Relaxed surfaces of BaEuNb2O6 (P4/mmm)

Miller indices refer to the conventional cell with roughly a = 5.8 Å, c = 4.1 Å. A slab's termination, or an adsorbate's site, needn't be the most stable one. Unless it was free, the lattice is the bulk crystal's, which may come from another functional.

A (221) slab (6 Ba, 6 Eu, 12 Nb and 36 O atoms, net moment 44.8 μB), relaxed in r2SCAN with the first 20 atoms held:
60
Lattice="8.1408 0 0 4.0704 9.0728 0 0 0 25.8363" pbc="T T F"
O 2.035 2.71 11.538
O 6.106 2.71 11.538
Eu 4.07 7.247 11.538
Ba 8.141 7.247 11.538
Nb 2.035 4.522 12.447
O 4.07 4.538 12.415
Nb 6.106 4.522 12.447
O 6.069 9.058 12.447
O 10.212 9.058 12.447
O 8.141 4.506 12.48
Ba 4.07 1.797 13.357
Eu 8.141 1.797 13.357
O 6.106 6.334 13.357
O 10.176 6.334 13.357
O 4.07 8.162 14.234
O 1.999 3.609 14.266
O 6.142 3.609 14.266
Nb 6.106 8.145 14.266
O 8.141 8.129 14.299
Nb 10.176 8.145 14.266
Ba 4.07 9.021 8.005
O 2.179 4.549 8.08
O 5.961 4.549 8.08
Eu 8.141 8.905 8.33
O 2.209 1.648 8.816
O 5.932 1.648 8.816
Nb 6.078 6.209 8.828
Nb 10.204 6.209 8.828
O 8.141 6.378 8.823
O 4.07 6.495 8.914
Eu 4.07 3.422 9.283
Ba 8.141 3.56 9.43
O 6.118 8.156 9.753
O 10.164 8.156 9.753
Nb 2.037 0.917 10.625
Nb 6.104 0.917 10.625
O 8.141 0.91 10.581
O 4.07 0.864 10.681
O 6.09 5.546 10.709
O 10.192 5.546 10.709
O 2.024 0.929 15.019
O 6.116 0.929 15.019
Eu 8.141 5.078 15.157
Ba 4.07 5.336 15.154
O 8.141 2.626 15.995
O 4.07 2.673 15.965
Nb 2.056 2.588 16.188
Nb 6.085 2.588 16.188
O 6.109 7.462 16.222
O 10.173 7.462 16.222
Eu 4.07 0.011 16.815
O 6.157 4.449 16.952
O 10.125 4.449 16.952
Ba 8.141 0.051 17.191
O 2.179 1.435 17.627
O 5.962 1.435 17.627
Nb 6.122 6.207 17.694
Nb 10.16 6.207 17.694
O 4.07 6.332 17.823
O 8.141 6.414 17.76

A (310) slab (6 Ba, 6 Eu, 12 Nb and 36 O atoms, net moment 42.8 μB), relaxed in r2SCAN with the first 20 atoms held:
60
Lattice="4.0543 0 0 0 18.2034 0 0 0 25.8606" pbc="T T F"
O 2.027 4.567 11.541
Eu 0 0 11.573
Ba 0 9.102 11.573
O 2.027 13.636 11.606
O 2.027 1.788 12.467
O 0 6.371 12.483
Nb 2.027 6.371 12.483
O 2.027 10.954 12.5
O 0 15.473 12.483
Nb 2.027 15.473 12.483
Ba 0 3.641 13.393
O 2.027 8.175 13.426
Eu 0 12.742 13.393
O 2.027 17.309 13.361
O 0 0.91 14.304
Nb 2.027 0.91 14.304
O 2.027 5.493 14.32
O 0 10.012 14.304
Nb 2.027 10.012 14.304
O 2.027 14.53 14.287
O 2.027 15.602 8.031
Ba 0 1.795 8.064
O 2.027 6.315 8.177
Eu 0 10.755 8.346
Nb 2.027 8.016 8.845
O 0 8.251 8.845
O 2.027 12.525 8.828
O 2.027 3.545 8.857
Nb 2.027 17.208 8.885
O 0 17.417 8.96
Ba 0 14.438 9.326
Eu 0 5.338 9.457
O 2.027 0.933 9.811
O 2.027 9.997 9.78
O 0 2.735 10.65
Nb 2.027 2.758 10.65
O 2.027 7.361 10.721
O 0 11.835 10.673
Nb 2.027 11.858 10.671
O 2.027 16.522 10.763
O 2.027 11.972 14.921
O 2.027 2.76 15.057
Eu 0 6.904 15.108
Ba 0 16.258 15.204
O 0 13.584 15.966
O 0 4.434 16.088
Nb 2.027 13.541 16.159
O 2.027 0.265 16.269
Nb 2.027 4.393 16.296
O 2.027 9.823 16.39
Eu 0 1.846 16.911
O 2.027 6.206 16.974
O 2.027 15.456 16.974
Nb 2.027 8.145 17.264
O 0 8.2 17.308
Ba 0 11.054 17.579
O 2.027 3.136 17.655
O 2.027 12.612 17.743
Nb 2.027 17.197 17.762
O 0 17.429 17.864

A (102) slab (6 Ba, 6 Eu, 12 Nb and 36 O atoms, net moment 44 μB), relaxed in r2SCAN with the first 22 atoms held:
60
Lattice="5.7564 0 0 0 12.2058 0 0 0 27.2722" pbc="T T F"
O 1.465 0.638 11.724
O 4.292 0.638 11.724
O 0 5.408 12.194
Eu 2.878 5.408 12.194
Nb 0 11.511 12.194
O 1.465 10.178 12.663
O 4.292 10.178 12.663
Ba 0 2.693 13.15
O 2.878 2.693 13.15
Nb 2.878 8.796 13.15
O 1.465 7.415 13.636
O 4.292 7.415 13.636
Nb 0 6.081 14.106
O 0 12.184 14.106
Eu 2.878 12.184 14.106
O 1.465 4.748 14.575
O 4.292 4.748 14.575
Nb 2.878 3.367 15.062
Ba 0 9.47 15.062
O 2.878 9.47 15.062
O 1.465 1.985 15.548
O 4.292 1.985 15.548
O 0.003 11.511 7.435
O 0.215 3.891 8.533
Nb 0.017 10.033 8.456
O 4.268 8.896 8.747
Eu 2.771 4.17 8.761
O 1.555 8.952 8.779
Ba 5.748 1.354 9.099
O 2.843 1.567 9.329
Nb 2.898 7.498 9.276
O 4.29 6.056 9.811
O 1.485 6.094 9.88
Nb 0.002 4.761 10.205
O 5.743 10.843 10.218
Eu 2.88 10.734 10.562
O 4.299 3.437 10.786
O 1.501 3.48 10.887
Nb 2.878 2.008 11.202
Ba 0.006 8.029 11.238
O 2.891 8.136 11.222
Eu 2.881 6.862 15.911
Nb 5.749 0.629 16.039
O 5.747 6.756 16.031
O 1.445 11.457 16.381
O 4.311 11.481 16.442
O 2.876 4.191 16.937
Ba 5.751 4.005 16.96
Nb 2.867 10.102 17.059
O 1.433 8.767 17.457
O 4.303 8.768 17.464
Eu 2.758 1.221 17.841
O 0.137 1.202 17.891
Nb 5.751 7.354 17.977
O 1.36 5.972 18.545
O 4.391 5.965 18.551
O 2.833 11.119 18.701
Nb 2.872 4.812 18.774
Ba 5.738 10.81 18.844
O 2.859 3.13 19.477

A (112) slab (6 Ba, 6 Eu, 12 Nb and 36 O atoms, net moment 43.8 μB), relaxed in r2SCAN with the first 26 atoms held:
60
Lattice="8.1408 0 0 0 9.0945 0 0 0 26.7035" pbc="T T F"
O 2.035 1.793 11.545
O 6.106 1.793 11.545
Nb 2.035 6.34 11.545
Nb 6.106 6.34 11.545
O 0 6.373 11.529
O 4.07 6.308 11.561
O 2.071 4.518 12.453
O 6.069 4.518 12.453
Eu 0 9.066 12.453
Ba 4.07 9.066 12.453
O 4.07 2.729 13.344
O 0 2.664 13.376
Nb 2.035 2.697 13.36
Nb 6.106 2.697 13.36
O 2.035 7.244 13.36
O 6.106 7.244 13.36
O 1.999 0.875 14.267
O 6.142 0.875 14.267
Ba 0 5.422 14.267
Eu 4.07 5.422 14.267
O 2.035 3.6 15.174
O 6.106 3.6 15.174
Nb 2.035 8.148 15.174
O 4.07 8.115 15.191
Nb 6.106 8.148 15.174
O 0 8.18 15.158
O 0 4.609 7.906
Nb 2.021 4.474 8.046
Nb 6.12 4.474 8.046
O 4.07 4.587 8.023
O 2.078 2.686 8.797
O 6.063 2.686 8.797
Ba 4.07 7.283 8.837
Eu 0 7.295 9.168
O 0 0.811 9.692
Nb 2.023 0.924 9.712
O 4.07 0.868 9.704
Nb 6.118 0.924 9.712
O 1.969 5.542 9.667
O 6.172 5.542 9.667
Eu 4.07 3.435 10.549
Ba 0 3.564 10.622
O 1.976 8.162 10.664
O 6.164 8.162 10.664
O 2.165 6.25 15.826
O 5.976 6.25 15.826
Eu 0 1.956 16.256
Ba 4.07 1.743 16.477
O 4.07 4.525 16.866
O 0 4.733 16.88
O 2.087 8.791 16.97
O 6.054 8.791 16.97
Nb 2.025 4.517 17.118
Nb 6.116 4.517 17.118
Eu 4.07 7.01 17.571
O 1.858 2.786 17.707
O 6.282 2.786 17.707
Ba 0 7.259 18.034
O 2.139 5.773 18.488
O 6.002 5.773 18.488

A (221) slab (6 Ba, 6 Eu, 12 Nb and 36 O atoms, net moment 40.2 μB), relaxed in r2SCAN with the first 26 atoms held:
60
Lattice="8.1408 0 0 4.0704 9.0728 0 0 0 26.7458" pbc="T T F"
O 8.141 6.335 11.538
O 2.071 1.783 11.57
O 6.069 1.783 11.57
O 4.07 6.303 11.603
Nb 6.106 6.319 11.57
Nb 10.176 6.319 11.57
Eu 4.07 3.594 12.48
Ba 8.141 3.594 12.48
O 6.106 8.131 12.48
O 10.176 8.131 12.48
Nb 2.035 0.87 13.389
O 4.07 0.886 13.357
Nb 6.106 0.87 13.389
O 8.141 0.853 13.422
O 6.069 5.406 13.389
O 10.212 5.406 13.389
O 2.035 2.681 14.299
O 6.106 2.681 14.299
Eu 4.07 7.218 14.299
Ba 8.141 7.218 14.299
Nb 2.035 4.493 15.208
O 4.07 4.509 15.176
Nb 6.106 4.493 15.208
O 8.141 4.477 15.24
O 6.069 9.029 15.208
O 10.212 9.029 15.208
O 4.07 8.07 7.949
O 8.141 8.015 8.024
Nb 6.115 8.119 8.056
Nb 10.166 8.119 8.056
Ba 4.07 5.315 8.708
O 2.082 0.897 8.859
O 6.059 0.897 8.859
Eu 8.141 5.444 9.14
Nb 2.02 2.652 9.714
Nb 6.121 2.652 9.714
O 8.141 2.764 9.679
O 6.119 7.154 9.736
O 10.163 7.154 9.736
O 4.07 2.709 9.799
Eu 4.07 0.175 10.533
Ba 4.07 9.066 10.632
O 6.128 4.498 10.677
O 10.153 4.498 10.677
O 6.106 6.357 15.887
O 10.175 6.357 15.887
Ba 4.07 1.779 16.423
Eu 8.141 1.771 16.461
O 4.07 7.924 16.886
O 8.141 8.086 16.909
O 1.964 3.782 16.985
O 6.177 3.782 16.985
Nb 6.079 8.137 17.145
Nb 10.203 8.137 17.145
Eu 8.141 5.612 17.651
O 1.877 0.782 17.767
O 6.264 0.782 17.767
Ba 4.07 5.438 18.021
O 6.201 6.873 18.516
O 10.08 6.873 18.516

A (211) slab (5 Ba, 5 Eu, 10 Nb and 30 O atoms, net moment 35 μB), relaxed in r2SCAN with the first 20 atoms held:
50
Lattice="7.0408 0 0 2.3718 8.7798 0 0 0 26.1326" pbc="T T F"
O 7.059 3.754 11.16
Eu 4.725 8.144 11.16
Nb 8.245 8.144 11.16
O 2.341 2.157 11.713
O 7.048 6.581 11.674
O 4.706 0.616 12.246
Ba 2.372 5.006 12.246
Nb 5.892 5.006 12.246
O 4.737 3.431 12.819
O 2.402 7.854 12.78
Nb 3.539 1.867 13.333
Eu 7.059 1.867 13.333
O 4.725 6.257 13.333
O 2.341 0.304 13.847
O 7.048 4.66 13.886
O 2.372 3.119 14.42
Nb 3.558 7.508 14.42
Ba 7.078 7.508 14.42
O 4.737 1.577 14.953
O 2.402 5.934 14.992
O 3.982 7.249 7.507
Ba 6.747 0.175 7.838
O 4.832 4.532 8.116
Nb 5.498 8.208 8.23
O 7.021 2.706 8.565
Nb 3.769 5.792 8.89
Eu 7.077 5.22 8.993
O 2.301 1.058 9.053
O 7.005 8.458 9.531
O 2.34 4.096 9.579
Ba 4.648 2.555 9.939
Nb 1.202 2.493 10.001
O 2.408 7.008 9.981
O 7.05 0.955 10.684
O 4.668 5.394 10.687
O 9.345 8.681 15.438
Eu 4.749 4.178 15.582
Nb 1.248 4.368 15.575
O 7.203 2.693 15.947
O 4.684 7.031 16.076
O 6.934 5.525 16.543
Nb 6.039 1.297 16.745
O 2.486 4.261 16.993
Ba 2.506 1.598 17.142
O 7.109 8.429 17.296
O 4.903 2.55 17.471
Eu 2.594 6.966 17.533
Nb 5.954 6.941 17.6
O 0.209 0.662 17.99
O 4.626 6.946 18.822

A (320) slab (7 Ba, 7 Eu, 14 Nb and 42 O atoms, net moment 51.2 μB), relaxed in r2SCAN with the first 25 atoms held:
70
Lattice="4.0543 0 0 0 20.7551 0 0 0 26.6123" pbc="T T F"
O 2.027 9.145 11.485
O 2.027 19.565 11.457
O 0 0.798 11.891
Nb 2.027 0.798 11.891
Ba 0 11.176 11.891
O 2.027 2.787 12.326
O 2.027 13.207 12.298
O 0 4.79 12.69
Nb 2.027 4.79 12.69
Eu 0 15.167 12.69
O 2.027 6.792 13.053
O 2.027 17.127 13.082
O 0 8.781 13.488
Nb 2.027 8.781 13.488
Ba 0 19.159 13.488
O 2.027 0.435 13.894
O 2.027 10.77 13.923
Eu 0 2.395 14.286
O 0 12.772 14.286
Nb 2.027 12.772 14.286
O 2.027 14.775 14.65
O 2.027 4.355 14.678
Ba 0 6.386 15.084
O 0 16.764 15.084
Nb 2.027 16.764 15.084
O 0 1.482 8.04
Nb 2.027 1.733 8.039
O 2.027 3.617 8.238
Eu 0 12 8.315
O 2.027 13.991 8.359
O 0 5.661 8.738
Ba 0 16.021 8.731
Nb 2.027 5.642 8.765
O 2.027 17.93 9.099
O 2.027 7.62 9.15
Nb 2.027 9.516 9.494
O 0 9.642 9.466
O 2.027 0.773 9.732
Eu 0 19.95 9.71
O 2.027 11.588 9.871
Ba 0 3.276 10.273
O 0 13.609 10.326
Nb 2.027 13.615 10.292
O 2.027 5.231 10.698
O 2.027 15.587 10.743
Eu 0 7.22 10.964
O 0 17.571 11.075
Nb 2.027 17.579 11.056
O 2.027 18.805 15.385
O 2.027 8.41 15.482
O 0 0.024 15.871
Nb 2.027 0.04 15.884
Eu 0 10.343 16.022
O 2.027 2.005 16.146
O 2.027 12.232 16.242
O 0 3.933 16.569
Nb 2.027 4.03 16.779
O 2.027 5.984 17.049
Ba 0 14.59 17.138
O 2.027 16.683 17.065
Eu 0 18.471 17.121
O 0 8.001 17.4
Nb 2.027 7.991 17.361
O 2.027 9.908 17.836
O 2.027 20.27 17.774
O 0 11.83 18.124
Nb 2.027 11.935 18.123
Ba 0 1.663 18.245
O 2.027 3.278 18.486
O 2.027 13.713 18.641

A (112) slab (6 Ba, 6 Eu, 12 Nb and 36 O atoms, net moment 44.9 μB), relaxed in r2SCAN with the first 20 atoms held:
60
Lattice="8.1408 0 0 0 9.0945 0 0 0 25.7963" pbc="T T F"
Ba 0 1.807 11.529
Eu 4.07 1.807 11.529
O 1.999 6.355 11.529
O 6.142 6.355 11.529
Nb 2.035 4.533 12.436
Nb 6.106 4.533 12.436
O 0 4.565 12.42
O 2.035 9.08 12.436
O 6.106 9.08 12.436
O 4.07 4.5 12.453
O 2.071 2.711 13.344
O 6.069 2.711 13.344
Eu 0 7.258 13.344
Ba 4.07 7.258 13.344
O 4.07 0.922 14.235
O 0 0.857 14.267
Nb 2.035 0.889 14.251
Nb 6.106 0.889 14.251
O 2.035 5.437 14.251
O 6.106 5.437 14.251
Ba 0 9.076 7.949
O 1.847 4.511 8.088
O 6.294 4.511 8.088
Eu 4.07 0.225 8.332
O 4.07 2.713 8.828
Nb 2.014 2.85 8.818
Nb 6.127 2.85 8.818
O 1.939 7.401 8.817
O 6.202 7.401 8.817
O 0 2.52 8.864
Ba 4.07 5.563 9.317
Eu 0 5.595 9.41
O 2.149 0.899 9.761
O 5.991 0.899 9.761
Nb 2.023 8.147 10.616
O 4.07 8.144 10.593
Nb 6.118 8.147 10.616
O 2.071 3.51 10.696
O 6.069 3.51 10.696
O 0 8.203 10.652
O 1.967 8.12 14.994
O 6.174 8.12 14.994
Ba 0 3.715 15.132
Eu 4.07 3.93 15.164
O 0 6.387 15.903
O 4.07 6.415 16.009
O 1.952 1.558 16.215
O 6.189 1.558 16.215
Nb 2.014 6.449 16.164
Nb 6.127 6.449 16.164
Eu 0 8.962 16.762
O 2.08 4.596 16.924
O 6.06 4.596 16.924
Ba 4.07 9.024 17.16
O 1.902 7.601 17.604
O 6.239 7.601 17.604
O 4.07 2.697 17.676
Nb 2.022 2.832 17.667
Nb 6.119 2.832 17.667
O 0 2.696 17.83

A (110) slab (3 Ba, 3 Eu, 6 Nb and 18 O atoms, net moment 22 μB), relaxed in r2SCAN with the first 10 atoms held:
30
Lattice="4.0543 0 0 0 8.1408 0 0 0 26.0123" pbc="T T F"
Eu 0 0 11.97
O 2.027 1.999 11.97
Ba 0 4.07 11.97
O 2.027 6.142 11.97
O 2.027 0 13.969
O 0 2.035 14.006
Nb 2.027 2.035 14.006
O 2.027 4.07 14.042
O 0 6.106 14.006
Nb 2.027 6.106 14.006
Ba 0 0 7.911
O 2.027 2.096 7.936
O 2.027 6.045 7.936
Eu 0 4.07 8.216
O 2.027 0 9.924
O 0 2.021 9.927
Nb 2.027 2.02 9.908
O 2.027 4.07 9.926
O 0 6.12 9.927
Nb 2.027 6.121 9.908
O 2.027 2.057 16.041
O 2.027 6.084 16.041
Ba 0 0 16.095
Eu 0 4.07 16.289
Nb 2.027 2.034 17.979
O 0 2.075 18.031
O 2.027 4.07 17.988
O 0 6.065 18.031
Nb 2.027 6.107 17.979
O 2.027 0 18.069

A (210) slab (4 Ba, 4 Eu, 8 Nb and 24 O atoms, net moment 29.8 μB), relaxed in r2SCAN with the first 18 atoms held:
40
Lattice="4.0543 0 0 0 12.8717 0 0 0 26.1433" pbc="T T F"
O 0 3.862 11.129
Nb 2.027 3.862 11.129
Ba 0 10.297 11.129
O 2.027 5.804 11.739
O 2.027 12.263 11.784
Eu 0 1.287 12.417
O 0 7.723 12.417
Nb 2.027 7.723 12.417
O 2.027 3.184 13.049
O 2.027 9.642 13.095
Ba 0 5.149 13.704
O 0 11.585 13.704
Nb 2.027 11.585 13.704
O 2.027 0.655 14.313
O 2.027 7.114 14.359
O 0 2.574 14.991
Nb 2.027 2.574 14.991
Eu 0 9.01 14.991
O 2.027 0.987 8.149
Ba 0 2.598 8.566
O 0 8.889 8.619
Nb 2.027 9.114 8.68
O 2.027 10.97 9.187
O 2.027 4.547 9.268
Nb 2.027 0.052 9.749
O 0 0.066 9.972
Eu 0 6.347 10.06
O 2.027 8.077 10.334
O 2.027 1.923 10.652
O 2.027 4.535 15.563
O 2.027 10.803 15.561
O 0 6.35 16.287
Nb 2.027 6.509 16.279
Ba 0 0.16 16.757
O 2.027 2.182 16.929
O 2.027 8.308 16.916
Eu 0 3.933 17.165
O 0 10.178 17.363
Nb 2.027 10.297 17.404
O 2.027 11.984 18.141

A (210) slab (4 Ba, 4 Eu, 8 Nb and 24 O atoms, net moment 30.4 μB), relaxed in r2SCAN with the first 15 atoms held:
40
Lattice="4.0543 0 0 0 12.8717 0 0 0 25.4882" pbc="T T F"
O 2.027 3.229 11.084
O 2.027 9.688 11.129
O 0 5.149 11.762
Nb 2.027 5.149 11.762
Eu 0 11.585 11.762
O 2.027 0.609 12.394
O 2.027 7.068 12.44
Ba 0 2.574 13.049
O 0 9.01 13.049
Nb 2.027 9.01 13.049
O 2.027 4.54 13.704
O 2.027 10.952 13.658
O 0 0 14.336
Nb 2.027 0 14.336
Eu 0 6.436 14.336
O 0 6.268 7.905
Ba 0 0.041 8.028
Nb 2.027 6.385 7.97
O 2.027 8.377 8.523
O 2.027 1.893 8.584
Eu 0 3.876 9.224
Nb 2.027 10.207 9.172
O 0 10.352 9.206
O 2.027 5.719 9.823
O 2.027 12.212 9.86
Nb 2.027 1.294 10.443
Ba 0 7.737 10.439
O 0 1.256 10.469
O 2.027 1.972 14.777
O 2.027 8.262 14.92
O 0 3.81 15.571
Nb 2.027 3.863 15.725
Ba 0 10.47 16.116
O 2.027 5.734 16.201
O 2.027 12.483 16.246
Eu 0 1.472 16.638
O 0 7.6 16.7
Nb 2.027 7.713 16.74
O 2.027 2.792 17.253
O 2.027 9.383 17.508

A (311) slab (7 Ba, 7 Eu, 14 Nb and 42 O atoms, net moment 47.7 μB), relaxed in r2SCAN with the first 26 atoms held:
70
Lattice="7.0408 0 0 0.0372 11.49 0 0 0 27.454" pbc="T T F"
O 0.03 0.014 12.037
Eu 0.019 2.861 12.052
Nb 3.539 2.861 12.052
O 7.048 5.708 12.066
Ba 0.037 8.606 12.052
Nb 3.558 8.606 12.052
O 2.341 1.423 12.852
O 2.372 4.295 12.882
O 2.402 7.168 12.912
O 2.39 10.04 12.882
O 4.737 2.883 13.697
Nb 1.205 5.73 13.712
Eu 4.725 5.73 13.712
O 4.713 8.577 13.727
Nb 1.223 11.475 13.712
Ba 4.744 11.475 13.712
O 0.019 1.419 14.543
O 7.048 4.292 14.513
O 0.037 7.164 14.543
O 0.068 10.037 14.572
Ba 2.372 2.853 15.373
Nb 5.892 2.853 15.373
O 2.402 5.752 15.358
Eu 2.39 8.598 15.373
Nb 5.911 8.598 15.373
O 2.379 11.445 15.388
O 2.556 8.154 7.657
O 2.236 1.319 8.392
Ba 4.355 2.82 8.473
O 6.353 1.319 8.697
Nb 1.185 8.506 8.786
O 4.542 5.527 8.902
Eu 4.597 8.56 8.899
O 4.505 10.933 9.037
Nb 0.87 2.34 9.071
O 6.992 7.123 9.377
O 0.161 10.07 9.578
O 6.922 4.035 9.685
Nb 5.916 11.47 10.211
Nb 5.79 5.625 10.297
O 2.431 8.751 10.34
O 2.265 2.982 10.441
Ba 2.296 5.666 10.367
Eu 2.573 11.397 10.46
O 4.693 1.439 11.092
O 4.712 7.165 11.159
O 4.712 4.322 11.35
O 4.853 10.016 11.354
O 4.711 4.341 16.01
O 4.62 9.998 16.135
O 4.67 1.478 16.247
O 4.769 7.144 16.306
Eu 7.032 11.411 16.795
O 0.14 8.751 17.015
O 0.014 2.8 17.074
Ba 0.093 5.65 17.072
Nb 3.534 0.048 17.219
Nb 3.676 5.621 17.154
O 2.357 4.122 17.791
O 2.426 10.074 17.939
O 2.501 7.089 18.03
O 5.207 11.34 18.34
Nb 1.542 2.435 18.479
O 4.9 5.217 18.5
Nb 1.324 8.516 18.601
Eu 5.2 2.583 18.727
O 3.111 1.408 18.784
Ba 4.857 8.806 18.796
O 0.261 2.203 19.735
O 0.106 8.309 19.904
